Relaxed structures: amorphous Si52B28K20 oxide

A learned potential made each cell by melting and quenching, and DFT then relaxed it at 0 K.

A cell of the glass, with its volume free (B11K7O60Si20), relaxed in r2SCAN+rVV10:
98
Lattice="11.3572 0 0 0 11.3572 0 0 0 11.3572" pbc="T T T"
O 2.081 8.93 0.159
O 8.009 9.83 0.205
O 1.374 0.881 0.403
B 7.385 6.7 0.408
O 8.614 2.893 0.498
O 4.387 9.041 0.455
O 3.53 2.425 0.556
B 4.231 3.588 0.733
O 6.881 5.383 0.694
O 8.889 6.804 0.725
K 6.283 1.078 1.014
O 6.774 7.7 1.231
Si 2.168 1.885 1.32
Si 0.359 4.465 1.322
O 5.3 3.559 1.6
Si 7.385 9.143 1.554
O 1.289 3.211 1.68
Si 9.03 3.287 2.029
O 10.251 4.338 2.022
O 1.006 5.777 2.011
Si 4.62 9.304 2.041
O 6.09 10.019 2.027
Si 6.4 4.7 2.054
O 3.566 10.434 2.539
O 2.714 1.266 2.721
O 7.704 3.934 2.705
O 9.499 1.923 2.751
O 3.231 5.828 2.769
O 8.44 9.237 2.763
B 3.705 0.356 3.033
B 1.922 5.739 3.045
O 4.558 8.037 3.004
O 5.794 5.657 3.191
K 10.087 7.055 3.201
O 7.198 0.952 3.562
Si 4.454 6.533 3.635
O 4.804 0.74 3.723
Si 8.735 1.174 3.974
O 1.413 5.658 4.334
Si 8.43 9.705 4.37
O 9.389 11.083 4.351
Si 6.06 0.284 4.761
O 6.909 10.182 4.825
O 2.301 3.569 4.968
O 4.263 6.506 5.183
O 9.06 8.534 5.198
O 8.939 2.146 5.264
B 1.869 4.837 5.331
B 3.093 2.741 5.7
O 2.804 1.397 5.842
O 6.491 1.417 5.903
O 4.827 10.97 5.893
K 6.227 5.064 6.036
K 11.271 0.617 6.38
Si 7.857 2.054 6.527
O 4.122 3.298 6.458
O 1.659 5.173 6.641
K 5.139 8.451 6.63
Si 3.716 0.336 6.757
O 7.674 3.395 7.297
O 8.568 0.846 7.415
K 9.188 7.461 7.433
O 2.686 10.558 7.363
Si 3.928 2.827 8.025
O 6.721 6.856 8.023
O 4.23 1.239 8.056
Si 1.728 4.628 8.163
O 2.322 3.111 8.26
O 0.218 4.659 8.718
Si 8.946 0.457 8.912
Si 2.187 10.346 8.904
O 4.74 3.809 9.033
O 10.535 0.366 9.087
O 2.701 5.536 9.096
O 1.075 9.14 9.128
B 6.399 6.774 9.294
O 8.154 10.453 9.288
O 1.532 0.358 9.421
K 7.582 4.209 9.611
O 5.09 6.397 9.713
Si 4.117 5.158 9.816
O 9.957 5.93 9.781
O 3.483 9.861 9.791
B 11.043 5.091 9.898
O 9.252 8.525 9.932
O 8.421 1.586 9.998
O 7.32 6.924 10.325
B 8.459 9.58 10.293
Si 0.241 0.498 10.526
Si 0.658 9.013 10.737
Si 9.724 7.215 10.785
B 9.261 2.022 10.995
B 3.312 9.273 11.031
O 0.194 4.673 11.085
O 11.194 10.346 11.127
O 10.56 1.711 11.153
O 11.246 7.665 11.18
O 3.92 4.698 11.353

A cell of the glass, with its volume free (B10K8O59Si20), relaxed in r2SCAN+rVV10:
97
Lattice="11.647 0 0 0 11.647 0 0 0 11.647" pbc="T T T"
Si 9.497 2.411 0.1
O 11.09 2.351 0.307
Si 10.011 7.755 0.33
O 9.468 9.29 0.316
O 8.899 3.944 0.362
B 0.652 1.743 0.494
Si 7.864 9.477 0.638
O 4.944 8.606 0.921
O 8.808 1.291 1.014
Si 7.258 0.714 1.055
K 4.997 3.597 1.11
O 0.868 0.714 1.347
O 7.51 8.162 1.545
O 7.508 10.788 1.502
O 9.897 7.194 1.861
O 6.293 1.502 1.992
O 3.408 6.878 2.119
Si 4.232 8.241 2.339
O 11.214 10.425 2.648
Si 8.584 7.754 2.706
O 3.304 9.527 2.666
Si 0.617 0.003 2.76
O 3.194 4.277 2.836
Si 2.902 5.756 3.226
O 8.982 9.149 3.429
O 1.302 6.075 3.483
O 2.025 11.334 3.484
O 5.287 8.017 3.561
K 10.294 4.763 3.712
O 8.075 6.621 3.7
B 3.026 10.409 3.651
O 11.578 1.112 3.76
Si 10.095 10.228 3.826
O 9.433 0.076 4.091
B 0.773 7.13 4.168
B 10.309 1.126 4.31
O 1.107 8.432 4.257
K 6.726 0.527 4.406
K 2.544 2.59 4.633
O 3.654 6.242 4.647
O 3.838 10.557 4.753
Si 4.908 7.22 4.947
O 9.993 2.183 5.099
O 11.388 6.906 5.11
O 10.788 9.827 5.208
Si 7.827 6.318 5.327
O 0.236 3.685 5.505
O 6.185 6.439 5.532
Si 11.604 8.498 5.724
O 8.417 4.945 5.768
B 11.116 2.711 5.865
O 8.493 7.648 6.036
O 4.459 8.312 6.071
Si 4.371 9.929 6.158
O 5.806 10.577 6.477
O 1.261 8.884 6.67
K 1.263 5.596 7.003
O 6.618 1.087 7.109
O 11.205 1.983 7.083
B 9.337 7.698 7.111
O 10.596 8.167 7.08
O 2.218 2.145 7.297
K 8.509 2.866 7.303
O 3.343 10.351 7.334
O 0.947 11.44 7.419
B 6.265 11.52 7.437
O 3.632 4.092 7.565
Si 1.769 10.066 7.609
Si 0.867 1.361 7.781
B 2.907 3.135 8.056
O 8.83 7.231 8.329
K 5.437 5.918 8.494
O 6.252 11.031 8.764
O 1.643 9.571 9.143
K 5.387 2.154 9.196
O 0.802 1.576 9.398
O 8.817 4.85 9.376
O 11.078 6.216 9.444
O 2.78 2.948 9.479
Si 9.432 6.324 9.498
O 1.585 7.051 9.886
O 3.978 8.245 9.945
B 1.775 2.259 10.096
Si 2.33 8.478 10.088
O 8.876 2.403 10.21
B 0.265 6.938 10.246
Si 6.261 10.887 10.342
O 6.555 4.018 10.447
Si 8.115 3.893 10.514
O 7.103 9.58 10.848
O 4.726 10.647 10.868
O 9.059 6.905 10.964
O 6.768 0.578 11.106
Si 4.149 9.215 11.314
O 11.515 7.603 11.381
O 1.744 2.223 11.455
O 2.514 9.194 11.558

A cell of the glass, with its volume free (B10K8O59Si20), relaxed in r2SCAN+rVV10:
97
Lattice="11.2386 0 0 0 11.2386 0 0 0 11.2386" pbc="T T T"
O 6.074 6.327 0.165
O 0.876 0.994 0.299
Si 0.101 10.81 0.279
O 2.688 5.861 0.55
O 7.295 3.916 0.573
O 9.766 11.053 0.558
Si 2.268 1.665 0.789
O 4.689 4.146 0.814
Si 8.669 9.878 0.822
O 2.177 3.269 0.96
O 0.438 7.092 1.134
Si 3.197 4.514 1.259
O 9.504 8.586 1.347
K 3.749 9.39 1.332
O 0.635 9.758 1.452
Si 11.034 8.391 1.856
O 7.516 10.313 1.901
K 6.598 1.93 2.015
O 2.571 0.964 2.23
K 9.12 4.68 2.469
O 3.158 4.815 2.859
O 8.892 2.143 2.991
O 0.129 1.131 3.366
O 11.029 8.12 3.431
Si 7.768 10.261 3.531
Si 1.707 1.233 3.622
O 9.277 10.805 3.709
Si 9.767 1.151 3.812
O 2.199 2.683 4.101
O 7.62 8.792 4.128
O 4.739 9.797 4.137
Si 2.581 4.236 4.247
O 2.512 8.988 4.222
O 6.623 11.215 4.227
O 8.415 6.275 4.37
B 10.825 8.754 4.631
B 1.717 10.015 4.623
O 2.173 0.082 4.662
K 5.834 5.925 4.695
B 3.85 8.804 4.662
O 1.369 5.155 4.827
B 5.489 10.694 4.83
O 0.433 9.768 5.024
O 10.966 3.501 5.095
Si 8.382 7.663 5.081
O 3.807 4.357 5.307
O 4.207 7.814 5.415
O 9.654 1.333 5.463
O 9.824 8.405 5.473
B 0.284 4.664 5.556
O 5.111 11.09 6.096
Si 10.178 2.626 6.25
O 5.026 2.448 6.549
O 7.47 7.697 6.473
Si 3.904 3.588 6.748
O 11.143 5.226 6.723
O 2.443 2.918 6.96
O 9.2 3.66 6.978
K 2.267 6.662 7.014
Si 5.42 1.029 7.196
O 0.02 2.063 7.353
K 10.61 10.437 7.45
B 9.88 4.867 7.519
O 6.325 5.492 7.473
O 9.03 5.982 7.53
O 6.957 1.074 7.633
Si 7.557 6.543 7.641
K 4.599 8.951 7.71
O 4.134 4.622 7.922
O 1.691 8.961 7.998
Si 1.378 2.487 8.095
B 7.626 0.157 8.484
O 4.479 0.756 8.505
B 5.293 5.253 8.516
O 1.914 1.158 8.84
O 6.712 10.327 8.845
O 8.829 0.336 8.9
O 10.321 4.546 8.894
O 4.824 6.58 9.066
O 7.346 7.224 9.129
O 1.273 3.683 9.189
K 8.267 2.941 9.436
B 0.324 4.674 9.373
Si 3.254 0.583 9.524
Si 1.743 9.279 9.52
O 5.85 4.433 9.612
B 6.817 9.556 9.947
O 3.029 10.266 9.91
Si 5.979 7.18 10.03
O 0.683 5.803 10.069
O 0.398 10.048 10.113
O 5.712 8.774 10.333
O 2.061 8.027 10.539
O 7.924 9.516 10.714
O 3.475 1.313 10.978
Si 6.048 4.66 11.22
Si 1.447 6.675 11.163

A cell of the glass, with its volume free (B11K7O60Si20), relaxed in r2SCAN+rVV10:
98
Lattice="11.4284 0 0 0 11.4284 0 0 0 11.4284" pbc="T T T"
O 0.83 6.438 0.176
Si 3.407 8.179 0.161
Si 8.536 11.285 0.196
O 4.9 7.653 0.294
O 6.58 9.27 0.304
O 2.297 0.788 0.399
Si 1.903 2.356 0.624
O 7.265 0.692 0.709
O 0.319 2.46 0.881
O 4.754 11.344 0.938
O 6.792 3.858 0.999
O 7.116 7.061 1.046
B 6.078 8.117 1.05
Si 8.368 4.021 1.118
Si 10.368 1.743 1.238
O 9.128 10.31 1.363
O 2.545 7.903 1.519
Si 1.541 6.596 1.647
Si 5.95 0.745 1.661
O 9.234 2.782 1.714
O 4.602 4.469 1.727
O 2.727 2.979 1.846
O 5.365 2.193 1.881
B 3.283 4.253 1.896
B 5.758 3.567 1.995
O 2.386 5.295 2.029
O 8.785 5.267 2.049
O 9.505 7.703 2.122
Si 8.194 6.762 2.21
O 10.701 0.65 2.402
O 5.671 8.448 2.457
Si 9.918 10.689 2.747
O 0.501 7.033 2.768
O 6.333 0.037 3.068
O 10.994 9.53 3.079
O 6.307 3.842 3.338
Si 10.652 7.896 3.314
O 7.502 6.981 3.666
Si 6.332 8.083 3.886
K 2.987 9.093 3.875
O 8.845 10.971 3.913
Si 7.269 10.952 4.273
O 4.018 4.508 4.509
O 6.851 9.433 4.621
Si 5.547 3.944 4.724
O 10.235 7.494 4.756
O 2.314 6.599 4.999
O 5.344 7.423 5.01
O 5.39 2.513 5.496
O 7.041 0.45 5.576
Si 3.124 5.32 5.57
O 6.33 5.027 5.702
K 9.14 5.394 5.779
B 1.649 7.39 5.996
O 1.611 8.687 5.984
O 2.086 4.319 6.32
Si 5.614 6.399 6.268
Si 6.133 1.447 6.443
O 4.132 5.912 6.737
K 10.435 8.718 7.029
O 1.138 6.63 7.106
O 5.101 0.557 7.375
O 7.022 2.342 7.489
O 11.164 4.413 7.549
Si 1.227 5.068 7.474
O 6.361 7.088 7.497
O 10.309 11.397 7.595
O 8.706 6.759 8.01
B 7.539 7.269 8.269
K 2.41 9.309 8.368
B 11.303 11.426 8.353
B 10.719 3.77 8.673
B 6.854 2.407 8.837
O 9.382 3.591 8.782
O 1.925 4.758 8.927
Si 5.288 0.242 8.965
O 0.885 11.344 9.119
O 5.875 10.195 9.248
O 6.26 1.405 9.543
O 7.308 8.031 9.456
O 7.213 3.508 9.584
O 0.144 3.359 9.661
O 3.907 0.347 9.801
B 1.45 3.79 9.778
B 8.528 3.812 9.81
O 0.435 7.966 9.782
Si 6.979 9.421 10.18
O 8.292 10.421 10.275
O 2.686 7.339 10.398
B 1.251 7.252 10.504
K 9.604 6.985 10.607
O 2.264 3.267 10.735
K 5.262 5.264 10.65
O 8.926 4.33 11.012
O 3.098 9.753 11.241
K 0.269 10.173 11.308
Si 3.547 11.311 11.32
O 9.763 0.925 11.373

A cell of the glass, with its volume free (B10K8O59Si20), relaxed in r2SCAN+rVV10:
97
Lattice="11.295 0 0 0 11.295 0 0 0 11.295" pbc="T T T"
B 9.827 3.608 0.209
O 5.328 10.944 0.165
O 10.092 4.94 0.466
O 10.026 9.332 0.562
O 11.224 6.973 0.815
O 9.511 2.691 1.126
B 11.079 5.638 1.064
Si 8.524 9.433 1.142
O 2.648 8.524 1.239
O 5.658 8.483 1.315
Si 6.802 7.287 1.399
B 2.615 9.777 1.38
O 2.652 11.018 1.579
K 0.725 1.477 1.849
O 2.966 2.904 1.76
O 0.758 5.016 1.797
O 8.176 8.003 1.884
O 7.731 4.061 1.954
O 5.087 3.911 2.187
O 8.261 10.633 2.161
K 4.944 1.169 2.271
B 3.674 3.847 2.302
B 8.729 3.052 2.351
O 6.252 6.22 2.465
Si 6.453 4.604 2.72
O 8.034 1.857 2.833
O 3.1 4.924 3.056
Si 1.477 4.95 3.239
Si 8.635 0.446 3.292
K 3.965 7.544 3.28
O 9.636 3.588 3.359
O 10.224 0.376 3.519
O 1.183 6.343 4.045
O 0.868 3.723 4.094
O 1.117 0.7 4.343
O 6.621 4.435 4.313
Si 10.619 3.372 4.582
B 10.981 0.644 4.729
O 7.859 11.285 4.675
O 3.301 1.202 5.133
B 2.147 0.452 5.167
O 10.608 1.933 5.315
O 0.717 8.588 5.275
Si 1.315 7.105 5.456
O 4.71 3.249 5.665
Si 5.845 4.392 5.703
O 10.261 4.459 5.752
O 2.913 7.222 5.813
O 10.757 10.896 5.773
B 7.623 0.551 5.887
O 5.192 5.862 5.966
O 7.682 1.903 6.09
O 2.077 10.73 6.11
Si 0.661 9.916 6.215
Si 3.996 1.986 6.372
O 0.531 6.365 6.664
Si 3.886 6.347 6.798
O 6.905 4.018 6.878
O 7.246 10.983 6.911
B 7.744 2.94 6.976
Si 11.092 4.967 7.033
O 5.088 1.064 7.106
K 8.823 8.618 7.075
O 3.097 5.041 7.234
O 2.949 2.447 7.512
O 0.834 3.854 7.577
O 0.406 9.443 7.733
O 4.976 9.783 7.66
Si 5.872 11.132 7.79
O 8.665 2.95 7.989
K 10.909 1.302 8.136
Si 2.393 3.874 8.125
O 4.281 7.236 8.075
O 10.051 5.221 8.237
O 7.276 7.42 8.605
Si 4.271 8.74 8.681
Si 9.118 4.146 9.024
O 2.722 9.083 8.968
Si 1.188 9.647 9.193
O 6.239 0.098 9.321
O 2.617 4.083 9.66
O 7.95 5.026 9.669
O 1.08 11.112 9.719
Si 7.864 6.694 9.844
O 0.47 8.445 10.072
O 5.05 8.697 10.092
O 9.893 3.263 10.151
O 9.342 7.3 10.275
B 5.669 0.656 10.495
K 5.385 4.321 10.467
K 2.779 1.583 10.705
O 5.397 1.897 10.704
K 2.419 6.591 10.772
Si 10.557 8.015 11.047
O 6.929 6.643 11.227
O 7.491 9.528 11.166
Si 5.856 9.434 11.271
